Relaxed structures: amorphous SiO2/HfO2 with an oxide layer of 75% Al and 25% Ta

Each slab has the added oxide between SiO2 below and HfO2 above. Learned potentials melted, quenched and relaxed it. DFT then relaxed only its middle, for up to 12 steps.

A slab (Al6Hf24O110Si24Ta2), relaxed in r2SCAN:
166
Lattice="10.5 0 0 0 10.5 0 0 0 29" pbc="T T F"
O 10.41 6.859 5.346
O 7.79 6.24 5.355
O 4.939 6.402 5.407
O 6.233 4.165 5.58
O 9.533 4.225 5.686
O 2.525 7.428 5.73
O 0.733 9.463 5.717
O 2.498 0.951 5.895
Si 6.339 5.727 5.91
Si 9.263 5.832 5.938
O 10.414 1.648 6.002
O 7.831 2.153 5.977
O 5.089 1.95 6.139
Si 0.988 7.881 6.066
Si 1.001 0.464 6.343
Si 6.422 2.822 6.448
Si 9.294 2.764 6.411
Si 3.802 6.824 6.522
Si 3.625 1.691 6.807
O 2.949 3.075 7.294
O 6.349 5.993 7.517
O 4.55 7.909 7.487
O 3.467 5.588 7.556
O 9.305 6.053 7.562
O 0.857 7.606 7.668
O 0.977 0.293 7.949
O 1.061 4.887 7.905
O 3.947 0.714 8.04
O 9.174 3.035 8.035
O 6.599 3.22 8.035
O 7.126 8.416 7.992
Si 2.572 4.368 8.168
Si 5.906 7.375 8.222
Si 0.24 6.236 8.298
O 9.079 9.995 8.681
O 6.504 0.295 8.785
Si 7.905 3.385 9.012
Si 7.565 9.588 9.011
Si 0.058 10.403 9.186
Si 4.934 0.451 9.258
O 5.406 7.158 9.749
O 2.773 4.191 9.756
O 8.116 4.763 9.872
O 0.555 6.579 9.877
O 4.386 9.596 9.887
O 0.876 9.243 9.952
O 10.403 1.216 10.086
O 5.065 1.645 10.347
O 7.621 2.338 10.282
O 7.53 8.97 10.5
Si 1.307 7.836 10.614
Si 4.464 8.174 10.627
O 2.925 7.625 10.735
O 2.374 1.892 11.061
Si 2.252 3.529 11.141
Si 6.433 1.729 11.218
Si 0.742 1.74 11.363
O 0.611 3.406 11.421
Si 8.135 5.286 11.414
O 8.977 6.612 11.601
O 6.712 0.333 11.982
O 6.58 5.506 12.019
O 5.362 8.453 11.96
Si 6.82 9.204 11.951
O 0.74 8.109 12.143
O 2.949 4.312 12.359
O 0.385 0.747 12.548
O 6.103 2.71 12.489
O 8.597 4.173 12.562
Al 1.187 9.755 12.949
O 2.867 10.048 12.953
O 7.789 8.64 13.103
Hf 9.469 7.636 13.234
Ta 6.25 4.286 13.415
Si 2.962 4.431 14
Si 9.074 4.412 14.159
O 4.625 4.499 14.247
O 10.49 9.198 14.241
O 9.479 5.982 14.319
Al 3.706 9.879 14.437
O 2.405 5.851 14.487
O 2.314 3.181 14.734
O 10.054 3.343 14.746
O 5.202 8.943 14.659
O 7.527 4.227 14.794
O 2.481 8.785 15.145
Al 2.545 7.11 15.644
O 3.822 0.608 15.679
Al 0.911 2.822 15.729
O 6.928 6.8 15.982
Hf 0.786 9.475 16.065
Ta 5.956 8.385 16.228
O 0.794 1.117 16.386
O 7.319 9.677 16.419
O 4.097 7.123 16.514
O 0.959 7.352 16.515
O 1.009 3.864 17.166
O 8.998 4.542 17.538
O 9.848 9.671 17.506
Hf 3.879 0.6 17.587
O 5.623 4.606 17.634
O 5.698 1.643 17.688
Hf 7.377 5.768 17.699
O 5.193 9.475 17.746
O 2.158 9.861 17.667
O 9.013 1.599 17.821
Hf 0.23 5.85 17.804
Hf 7.329 0.547 17.931
Al 0.121 0.837 18.119
O 2.297 5.629 18.126
O 8.918 7.032 18.095
Hf 4.241 6.06 18.225
O 6.088 7.242 18.516
O 3.475 2.341 18.596
Hf 2.006 3.654 19.025
Hf 5.583 3.207 19.118
O 0.501 2.221 19.196
Hf 9.065 3.249 19.151
O 0.565 7.466 19.247
Hf 9.352 8.631 19.174
Hf 2.134 8.696 19.28
Al 5.257 8.686 19.409
O 7.31 2.171 19.494
O 3.795 7.57 19.477
O 7.46 9.73 19.476
O 7.349 4.72 19.587
O 0.211 4.768 19.611
O 3.97 4.591 19.688
O 0.376 10.076 19.657
O 3.896 10.069 19.688
O 2.107 3.572 21.277
O 5.605 3.571 21.277
O 9.105 3.571 21.278
O 2.104 8.821 21.278
O 5.606 8.822 21.28
O 9.105 8.822 21.28
O 2.107 0.847 21.473
O 5.608 0.846 21.472
O 9.105 0.846 21.477
O 2.109 6.097 21.47
O 5.605 6.096 21.473
O 9.107 6.095 21.476
Hf 0.357 4.983 21.761
Hf 3.857 4.982 21.762
Hf 7.355 4.983 21.762
Hf 0.356 10.232 21.764
Hf 3.856 10.234 21.762
Hf 7.356 10.232 21.766
Hf 2.107 2.319 22.86
Hf 5.607 2.317 22.86
Hf 9.106 2.318 22.862
Hf 2.108 7.567 22.86
Hf 5.606 7.567 22.862
Hf 9.107 7.567 22.862
O 0.357 3.609 23.231
O 3.856 3.611 23.233
O 7.352 3.61 23.232
O 0.356 8.857 23.235
O 3.852 8.861 23.232
O 7.356 8.86 23.238
O 0.357 1.17 23.287
O 3.858 1.171 23.286
O 7.355 1.17 23.291
O 0.359 6.417 23.286
O 3.857 6.42 23.289
O 7.355 6.421 23.286

A slab (Al6Hf24O110Si24Ta2), relaxed in r2SCAN:
166
Lattice="10.5 0 0 0 10.5 0 0 0 29" pbc="T T F"
O 7.074 5.351 5.425
O 8.519 3.264 5.495
O 4.987 6.878 5.585
O 9.658 9.838 5.616
O 0.181 1.954 5.764
O 0.359 4.674 5.776
O 10.15 7.222 5.787
O 5.812 2.971 5.863
O 3.707 4.437 5.899
O 2.232 6.563 5.854
O 7.643 7.976 5.865
Si 7.146 3.866 6.093
Si 6.57 6.749 6.075
Si 9.993 3.36 6.187
Si 3.713 6.039 6.247
Si 9.18 8.419 6.292
Si 0.029 0.477 6.415
Si 0.732 6.16 6.356
O 3.584 1.677 6.508
Si 4.358 3.107 6.596
O 1.559 10.446 6.624
Si 2.772 0.63 7.466
O 7.267 3.893 7.718
O 6.54 6.491 7.663
O 9.819 3.483 7.798
O 9.779 0.637 7.86
O 3.912 6.239 7.851
O 9.44 8.628 7.911
O 0.684 6.24 7.986
O 3.672 9.899 8.068
O 4.418 3.445 8.167
O 2.139 1.494 8.694
Si 8.556 4.02 8.673
Si 5.299 6.483 8.675
Si 9.726 9.904 8.936
O 8.817 5.601 8.996
Si 10.327 6.088 9.335
O 5.109 7.977 9.306
Si 3.965 9.107 9.503
O 0.71 9.694 9.542
Si 4.648 3.776 9.71
O 5.254 5.297 9.792
O 8.697 3.332 10.131
Si 2.131 2.144 10.175
O 10.456 7.43 10.192
O 2.68 8.395 10.249
O 8.741 10.066 10.202
O 3.169 3.395 10.347
O 0.409 4.919 10.287
O 5.733 2.809 10.41
O 0.617 2.441 10.565
O 4.543 10.169 10.615
Si 1.096 8.488 10.663
Si 10.111 3.644 10.902
O 2.457 1.046 11.38
Si 9.299 10.031 11.72
Si 3.898 0.413 11.899
O 0.348 9.363 11.935
Si 6.034 2.582 12.005
O 1.465 7.309 12.225
O 9.777 0.931 12.383
O 7.357 1.798 12.381
O 4.787 1.604 12.492
O 9.907 3.919 12.466
O 4.211 5.71 12.578
O 6.117 4.04 12.682
O 6.61 6.796 12.743
O 8.259 9.357 12.725
O 9.326 6.803 12.906
O 3.248 9.947 13.046
Al 2.776 6.389 13.063
Si 5.712 5.538 13.173
Hf 1.121 0.377 13.391
Si 0.323 6.804 13.365
Al 7.894 7.736 13.412
O 1.282 5.418 13.676
O 1.367 2.295 13.873
Hf 8.317 1.099 13.973
Ta 0.116 3.602 14.219
O 2.853 7.359 14.504
Al 3.241 9.059 14.651
O 6.928 0.122 14.794
O 10.109 0.319 14.789
O 9.077 2.799 14.797
O 5.845 5.496 14.794
O 0.287 7.289 14.945
O 1.836 10.005 15.076
O 7.89 8.033 15.193
O 4.611 9.161 15.627
O 3.529 5.234 15.814
O 0.563 4.437 15.877
Ta 1.854 6.035 16.026
Al 9.386 7.642 16.055
Si 5.131 5.309 16.217
Hf 6.366 9.463 16.254
Hf 0.56 0.203 16.648
O 5.544 3.969 16.996
O 9.843 9.033 17.02
O 9.412 6.283 17.084
O 6.184 0.691 17.185
O 1.292 2.04 17.16
O 5.491 6.52 17.245
O 2.031 7.451 17.177
O 9.372 0.8 17.815
Al 0.614 3.649 17.849
O 1.802 5.054 17.786
O 2.308 10.2 17.76
O 9.338 3.824 18.233
O 5.455 9.033 18.266
Al 3.627 9.176 18.397
Hf 5.531 3.794 18.941
O 7.791 7.721 18.944
O 4.157 2.284 18.98
Hf 9.064 5.942 18.955
Hf 9.306 9.261 19.002
Hf 5.813 0.671 19.056
Hf 2.25 1.353 19.11
Hf 1.793 6.632 19.154
Hf 5.696 7.059 19.155
O 0.057 7.66 19.244
Hf 9.1 2.086 19.261
O 7.032 2.422 19.267
O 3.601 7.679 19.285
O 0.691 2.62 19.43
O 7.114 5.253 19.526
O 4.283 5.222 19.604
O 0.371 5.247 19.738
O 0.381 10.415 19.686
O 3.873 10.422 19.674
O 7.609 10.368 19.677
O 2.163 1.218 21.281
O 5.669 1.214 21.281
O 9.166 1.217 21.284
O 2.163 6.468 21.283
O 5.668 6.465 21.278
O 9.169 6.466 21.278
O 2.167 3.939 21.477
O 5.667 3.937 21.471
O 9.167 3.938 21.48
O 2.166 9.19 21.48
O 5.668 9.187 21.474
O 9.166 9.189 21.475
Hf 0.417 5.054 21.766
Hf 3.917 5.053 21.762
Hf 7.417 5.052 21.761
Hf 0.415 10.304 21.767
Hf 3.917 10.302 21.763
Hf 7.417 10.304 21.765
Hf 2.167 2.466 22.867
Hf 5.666 2.467 22.864
Hf 9.166 2.466 22.87
Hf 2.166 7.717 22.868
Hf 5.667 7.715 22.864
Hf 9.166 7.715 22.864
O 0.416 1.172 23.241
O 3.916 1.17 23.235
O 7.417 1.171 23.24
O 0.414 6.421 23.241
O 3.918 6.419 23.236
O 7.418 6.421 23.234
O 0.417 3.614 23.294
O 3.918 3.612 23.289
O 7.413 3.614 23.291
O 0.414 8.864 23.292
O 3.917 8.861 23.29
O 7.415 8.863 23.291

A slab (Al6Hf24O110Si24Ta2), relaxed in r2SCAN:
166
Lattice="10.5 0 0 0 10.5 0 0 0 29" pbc="T T F"
O 1.726 0.815 5.462
O 8.563 4.352 5.516
O 8.873 7.211 5.595
O 9.904 9.843 5.583
O 4.494 1.259 5.661
O 7.326 1.817 5.786
O 9.898 2.016 5.82
O 2.766 3.223 5.843
Si 0.227 0.651 6.124
O 5.592 3.574 6.067
O 6.58 5.995 6.124
Si 2.967 1.622 6.154
Si 8.563 2.838 6.201
Si 8.208 5.837 6.172
Si 5.797 2.002 6.329
O 1.761 5.754 6.348
Si 9.53 8.482 6.411
Si 2.728 4.519 6.797
Si 5.654 4.928 6.933
O 0.451 7.987 6.965
O 4.114 5.325 7.058
Si 1.43 6.865 7.499
O 8.553 8.902 7.624
O 0.432 0.506 7.74
O 2.876 1.287 7.749
O 8.64 5.703 7.743
O 8.455 3.114 7.815
O 5.712 1.647 7.9
O 2.737 7.598 8.129
O 2.188 3.916 8.212
O 6.353 4.644 8.379
Si 7.969 4.474 8.589
Si 1.719 0.686 8.724
O 0.811 6.047 8.751
O 6.681 10.021 9.042
Si 8.082 9.222 9.122
Si 5.931 0.942 9.344
O 2.299 9.829 9.325
Si 3.169 8.49 9.361
O 4.782 8.507 9.38
Si 1.723 4.875 9.491
O 7.418 7.772 9.641
O 1.515 1.672 9.979
O 9.135 9.87 10.123
O 6.736 2.027 10.208
O 8.234 4.228 10.159
O 4.684 0.536 10.342
O 3.087 5.295 10.32
Si 5.968 7.952 10.381
O 0.827 4.29 10.685
O 2.706 7.769 10.714
O 9.098 1.868 11.042
Si 7.825 2.899 11.026
O 5.213 6.645 11.032
Si 3.588 6.52 11.25
Si 9.502 0.349 11.352
Si 1.534 1.317 11.571
O 6.36 8.927 11.599
O 0.545 0.032 11.674
Si 4.379 0.337 11.948
O 3.011 1.163 12.173
Si 0.885 4.013 12.293
O 0.768 2.411 12.441
O 7.285 3.284 12.477
O 3.944 9.36 12.592
O 8.653 10.44 12.709
O 5.678 0.774 12.812
Al 6.881 10.034 12.756
O 3.319 6.764 12.853
O 2.319 4.362 12.99
O 10.121 4.683 12.969
Si 3.816 8.107 13.595
O 4.664 3.413 13.87
Al 6.374 3.512 13.905
O 7.983 6.505 13.886
Al 9.549 5.831 14.07
O 7.274 9.228 14.248
Si 3.119 3.735 14.285
O 0.472 6.958 14.417
O 5.13 7.601 14.411
O 0.508 9.94 14.413
Al 6.875 7.55 14.608
Ta 9.173 9.778 14.677
O 2.16 2.513 14.819
O 3.058 8.615 14.995
O 7.308 3.908 15.302
O 3.199 4.72 15.562
Al 1.74 9.644 15.592
O 8.818 0.585 15.832
O 9.74 5.337 15.824
O 9.228 8.269 15.843
Al 1.116 2.206 16.149
Ta 0.43 6.942 16.263
O 6.559 7.817 16.342
O 1.749 0.572 16.601
Hf 4.617 8.002 16.612
Hf 8.385 4.242 16.918
O 1.27 8.59 16.927
O 10.059 2.576 16.975
O 4.601 6.132 17.291
O 4.295 9.945 17.273
O 4.576 2.753 17.417
O 1.681 5.917 17.351
Hf 3.382 4.532 17.532
O 2.016 2.862 17.575
O 7.118 9.891 17.643
O 7.437 2.603 17.705
O 7.463 5.907 17.653
Hf 8.123 8.006 17.709
Hf 3.427 1.169 17.833
Hf 8.544 0.884 17.936
O 9.882 6.954 17.966
O 9.5 9.477 18.283
O 4.952 8.01 18.737
O 9.905 4.445 18.86
Hf 0.549 2.859 19.037
Hf 5.94 6.081 19.039
Hf 0.797 9.712 19.02
Hf 5.953 2.801 19.101
Hf 5.788 9.818 19.115
O 10.079 1.126 19.237
O 4.686 4.491 19.196
Hf 0.688 6.037 19.179
O 2.097 0.799 19.405
O 4.739 1.039 19.355
O 1.976 4.466 19.546
O 7.264 0.95 19.612
O 1.604 7.938 19.572
O 7.314 7.905 19.559
O 7.136 4.407 19.66
O 0.781 2.69 21.206
O 6.03 2.69 21.212
O 0.779 6.192 21.207
O 6.028 6.193 21.212
O 0.778 9.69 21.207
O 6.027 9.691 21.213
O 3.309 2.691 21.405
O 8.558 2.692 21.409
O 3.307 6.191 21.406
O 8.556 6.194 21.41
O 3.306 9.692 21.407
O 8.555 9.692 21.41
Hf 2.195 0.942 21.69
Hf 7.444 0.942 21.698
Hf 2.196 4.44 21.691
Hf 7.446 4.442 21.696
Hf 2.194 7.941 21.691
Hf 7.442 7.943 21.699
Hf 4.781 2.69 22.796
Hf 10.033 2.691 22.794
Hf 4.779 6.19 22.796
Hf 10.032 6.192 22.794
Hf 4.778 9.691 22.797
Hf 10.031 9.691 22.794
O 0.826 0.942 23.162
O 3.634 0.942 23.219
O 6.075 0.941 23.169
O 8.886 0.942 23.222
O 0.827 4.439 23.161
O 3.635 4.441 23.22
O 6.076 4.441 23.166
O 8.887 4.444 23.221
O 0.826 7.942 23.164
O 3.634 7.941 23.218
O 6.074 7.941 23.171
O 8.887 7.943 23.223

A slab (Al6Hf24O110Si24Ta2), relaxed in r2SCAN:
166
Lattice="10.5 0 0 0 10.5 0 0 0 29" pbc="T T F"
O 9.453 1.031 5.467
O 2.692 1.472 5.479
O 0.976 9.902 5.459
O 3.265 4.152 5.702
O 4.354 6.725 5.725
O 9.105 8.671 5.666
O 3.424 9.337 5.652
O 8.498 3.562 5.849
Si 9.963 10.041 5.979
O 0.69 3.065 6.097
O 5.934 4.643 6.137
Si 2.359 10.477 6.074
Si 2.338 2.895 6.23
O 8.193 6.123 6.192
Si 9.647 2.476 6.262
Si 4.397 5.188 6.34
Si 4.208 8.184 6.472
Si 7.524 4.675 6.577
Si 8.807 7.499 6.799
O 5.645 8.907 6.751
O 9.979 10.101 7.601
O 2.252 0.192 7.706
O 10.143 7.243 7.662
O 9.347 2.107 7.825
O 2.799 2.696 7.786
O 3.351 7.867 7.825
O 3.961 5.355 7.908
O 7.769 8.031 7.906
Si 6.704 9.219 7.936
O 7.481 0.161 7.952
O 7.533 4.379 8.163
Si 9.003 0.622 8.382
Si 2.952 1.328 8.651
Si 3.072 6.487 8.661
O 1.5 6.109 8.794
O 4.458 0.77 8.915
Si 0.226 7.045 9.126
O 5.803 9.102 9.307
Si 7.325 3.684 9.581
O 6.73 2.213 9.715
O 0.594 8.425 9.819
O 9.742 5.929 9.864
Si 4.575 9.965 9.935
O 9.32 0.79 9.97
O 2.226 1.616 10.059
O 3.588 6.634 10.209
O 0.969 3.854 10.345
O 3.153 9.362 10.286
O 6.305 4.635 10.374
O 8.822 3.509 10.509
O 3.673 3.774 10.493
Si 10.141 4.653 10.756
Si 2.263 3.015 10.902
Al 1.655 8.909 11.148
Al 6.226 1.498 11.247
Si 9.046 1.776 11.234
Si 5.018 4.239 11.265
O 5.182 0.084 11.366
Si 3.666 6.527 11.842
O 7.743 1.312 11.994
O 10.211 2.083 12.228
O 5.417 2.883 12.158
O 4.864 5.503 12.211
O 0.892 7.719 12.216
O 10.281 5.188 12.27
O 2.386 5.697 12.439
O 2.264 2.72 12.463
O 3.93 7.954 12.499
O 1.909 10.039 12.565
Si 0.912 6.269 12.841
Hf 4.311 9.771 13.3
Al 0.89 2.335 13.47
O 4.22 1.212 13.721
Si 5.071 2.538 13.841
Si 1.495 9.965 14.128
O 5.936 9.57 14.327
O 6.54 2.408 14.405
O 0.689 6.262 14.431
O 0.949 3.781 14.49
O 4.278 3.785 14.511
O 0.896 0.935 14.578
O 0.301 9.108 14.835
O 2.919 9.505 14.843
O 6.025 6.042 14.888
O 8.837 5.973 14.924
Al 2.59 3.952 15.172
Al 10.071 4.685 15.267
O 9.038 3.337 15.61
Si 7.453 6.464 15.57
O 7.741 8.043 15.689
O 8.346 0.306 15.871
O 3.192 5.398 15.997
Hf 10.452 7.42 15.953
Hf 7.567 2.222 16.103
Ta 6.652 9.683 16.087
Ta 5.104 5.015 16.248
O 2.503 2.647 16.263
Hf 10.492 0.123 16.535
O 1.866 7.634 16.574
O 5.908 0.825 16.732
O 4.906 8.954 16.776
Al 2.999 9.092 16.794
O 5.835 3.402 16.866
O 10.463 5.544 16.863
O 7.133 5.731 17.007
O 1.836 10.385 17.145
O 9.886 8.831 17.369
O 10.47 1.757 17.654
O 4.69 5.839 17.898
Hf 2.677 6.399 17.99
O 7.195 9.049 18.015
O 7.718 1.832 18.149
Hf 1.97 2.502 18.075
O 1.975 4.528 18.225
O 3.36 8.332 18.482
Hf 5.615 1.853 18.598
O 3.696 1.879 18.658
Hf 10.485 5.176 18.901
Hf 5.29 8.692 18.88
O 8.749 4.065 18.955
Hf 7.172 5.296 19.026
O 8.923 6.672 19.134
Hf 8.795 8.697 19.152
Hf 9.278 1.983 19.34
O 1.121 6.778 19.375
O 6.108 3.616 19.541
O 9.621 10.486 19.546
O 5.721 0.03 19.552
O 0.495 3.244 19.606
O 6.206 7.069 19.592
O 2.305 1.747 21.173
O 7.556 1.746 21.175
O 2.305 5.24 21.171
O 7.554 5.243 21.176
O 2.304 8.745 21.169
O 7.553 8.744 21.174
O 5.027 1.741 21.363
O 10.277 1.749 21.369
O 5.027 5.238 21.368
O 10.275 5.244 21.367
O 5.026 8.74 21.365
O 10.276 8.745 21.369
Hf 0.895 3.497 21.657
Hf 6.145 3.491 21.656
Hf 0.89 6.994 21.653
Hf 6.141 6.99 21.657
Hf 0.892 10.497 21.655
Hf 6.143 10.492 21.656
Hf 3.559 1.74 22.756
Hf 8.808 1.746 22.76
Hf 3.556 5.238 22.757
Hf 8.807 5.243 22.76
Hf 3.554 8.74 22.754
Hf 8.804 8.743 22.759
O 2.264 3.495 23.132
O 7.513 3.494 23.133
O 2.26 6.995 23.124
O 7.509 6.997 23.131
O 2.261 10.492 23.128
O 7.511 10.494 23.131
O 4.706 3.487 23.182
O 9.956 3.497 23.186
O 4.701 6.989 23.18
O 9.952 6.993 23.182
O 4.703 10.491 23.178
O 9.953 10.496 23.18

A slab (Al6Hf24O110Si24Ta2), relaxed in r2SCAN:
166
Lattice="10.5 0 0 0 10.5 0 0 0 29" pbc="T T F"
O 9.097 1.572 5.286
O 8.231 4.339 5.375
O 7.171 6.848 5.377
O 8.261 9.441 5.432
O 0.413 10.182 5.676
Si 9.341 0.075 5.938
O 5.529 4.785 6.047
O 3.192 10.084 6.027
Si 8.939 3.014 6.078
Si 7.1 5.345 6.057
Si 7.196 8.347 6.064
O 5.653 8.899 6.082
O 5.599 0.946 6.261
O 2.897 3.779 6.5
O 10.487 3.394 6.589
Si 4.717 10.113 6.647
Si 1.708 10.411 6.659
O 1.726 1.472 7.098
O 7.702 2.66 7.102
Si 4.393 4.19 7.105
Si 1.526 3.075 7.163
Si 6.295 1.896 7.399
O 9.164 0.213 7.555
O 7.541 5.536 7.616
O 7.702 8.119 7.594
O 5.116 2.912 7.801
O 1.435 9.415 7.916
O 4.138 5.215 8.338
O 4.487 10.1 8.256
O 6.744 0.899 8.59
Si 7.386 6.855 8.56
O 1.603 3.578 8.696
Si 8.28 0.438 8.876
O 5.848 6.997 9.059
Si 4.566 6.198 9.535
Si 1.247 9.335 9.514
O 3.353 1.528 9.569
Si 3.986 0.014 9.727
O 9.023 1.624 9.697
O 0.961 7.752 9.743
O 8.358 6.698 9.83
O 7.885 9.721 9.897
Si 2.244 2.656 9.994
O 3.489 7.32 9.964
O 2.658 9.727 10.22
O 0.111 10.222 10.245
Si 2.069 7.148 10.748
O 5.24 10.118 10.708
Si 10.128 1.19 10.794
O 0.933 2.107 10.755
O 4.746 5.288 10.864
O 2.041 5.569 11.08
Si 6.748 9.572 11.075
O 3.073 3.328 11.229
Si 8.274 7.128 11.398
O 6.885 8.005 11.527
Si 3.385 4.836 11.639
O 9.565 8.015 11.824
O 9.412 1.314 12.249
O 1.766 7.873 12.167
O 8.311 5.813 12.367
O 7.237 10.384 12.368
Si 0.303 7.895 12.895
Si 8.046 1.044 13.119
O 3.655 5.267 13.179
O 6.969 2.184 13.491
O 0.07 6.45 13.632
Si 9.048 5.877 13.842
O 0.287 9.159 13.846
O 5.05 0.301 14.413
Al 5.499 2.036 14.508
O 8.656 0.523 14.58
O 6.339 4.601 14.635
O 8.256 7.051 14.632
Ta 4.747 5.477 14.706
O 9.056 4.549 14.757
O 4.205 3.227 14.864
O 5.061 7.44 14.997
Al 10.172 10.171 15.041
Ta 4.938 9.357 15.547
O 3.01 9.518 15.541
O 0.881 0.758 15.722
O 6.927 9.499 15.824
O 6.412 1.989 16.066
Hf 7.721 3.883 16.076
Al 7.764 0.699 16.228
Si 2.297 0.247 16.322
O 3.864 5.217 16.335
Hf 7.903 7.758 16.379
O 9.505 9.231 16.415
Al 3.335 3.283 16.462
O 3.3 1.48 16.587
O 8.934 2.151 16.604
O 7.003 5.675 16.836
O 4.909 9.977 17.43
O 1.803 3.39 17.595
O 1.85 10.064 17.768
O 9.194 7.163 17.927
O 7.291 0.503 17.965
Hf 10.426 2.35 17.972
O 4.403 3.512 17.951
O 9.623 4.292 18.011
O 6.61 7.799 17.982
O 6.872 3.514 18.062
Hf 5.278 5.477 18.12
Hf 5.603 1.774 18.226
O 1.135 7.106 18.194
O 4.24 7.233 18.177
Hf 10.491 8.916 18.271
O 10.009 0.409 18.471
Al 10.392 5.801 18.714
Al 5.195 8.72 18.706
O 3.886 1.642 19.451
Hf 2.735 3.53 19.459
Hf 2.662 7.107 19.516
Hf 2.574 0.114 19.606
Hf 8.068 4.011 19.599
O 3.736 5.312 19.615
Hf 7.806 7.375 19.59
Hf 8.282 0.457 19.661
O 9.147 2.328 19.659
O 9.012 8.999 19.709
O 3.745 9.011 19.766
O 1.321 1.992 19.872
O 1.215 5.299 19.914
O 6.473 5.562 19.853
O 6.54 1.858 20.014
O 9.065 5.739 19.975
O 1.194 8.991 20.024
O 6.388 8.966 20.065
O 2.364 0.221 21.646
O 2.366 3.725 21.647
O 7.616 0.229 21.653
O 7.617 3.719 21.652
O 2.366 7.223 21.651
O 7.615 7.223 21.652
O 5.088 0.224 21.842
O 10.337 0.223 21.841
O 5.089 3.722 21.845
O 10.339 3.724 21.844
O 5.09 7.223 21.846
O 10.337 7.224 21.845
Hf 0.953 1.974 22.128
Hf 6.206 1.973 22.138
Hf 0.954 5.474 22.133
Hf 6.203 5.472 22.135
Hf 0.954 8.974 22.132
Hf 6.203 8.975 22.133
Hf 3.617 0.222 23.231
Hf 8.869 0.223 23.236
Hf 3.616 3.721 23.234
Hf 8.869 3.722 23.237
Hf 3.618 7.222 23.235
Hf 8.868 7.223 23.235
O 2.323 1.974 23.601
O 7.574 1.976 23.615
O 2.323 5.474 23.608
O 7.574 5.474 23.608
O 2.323 8.977 23.606
O 7.573 8.977 23.606
O 4.764 1.971 23.66
O 10.017 1.972 23.657
O 4.764 5.472 23.66
O 10.015 5.473 23.659
O 4.764 8.973 23.657
O 10.015 8.973 23.659
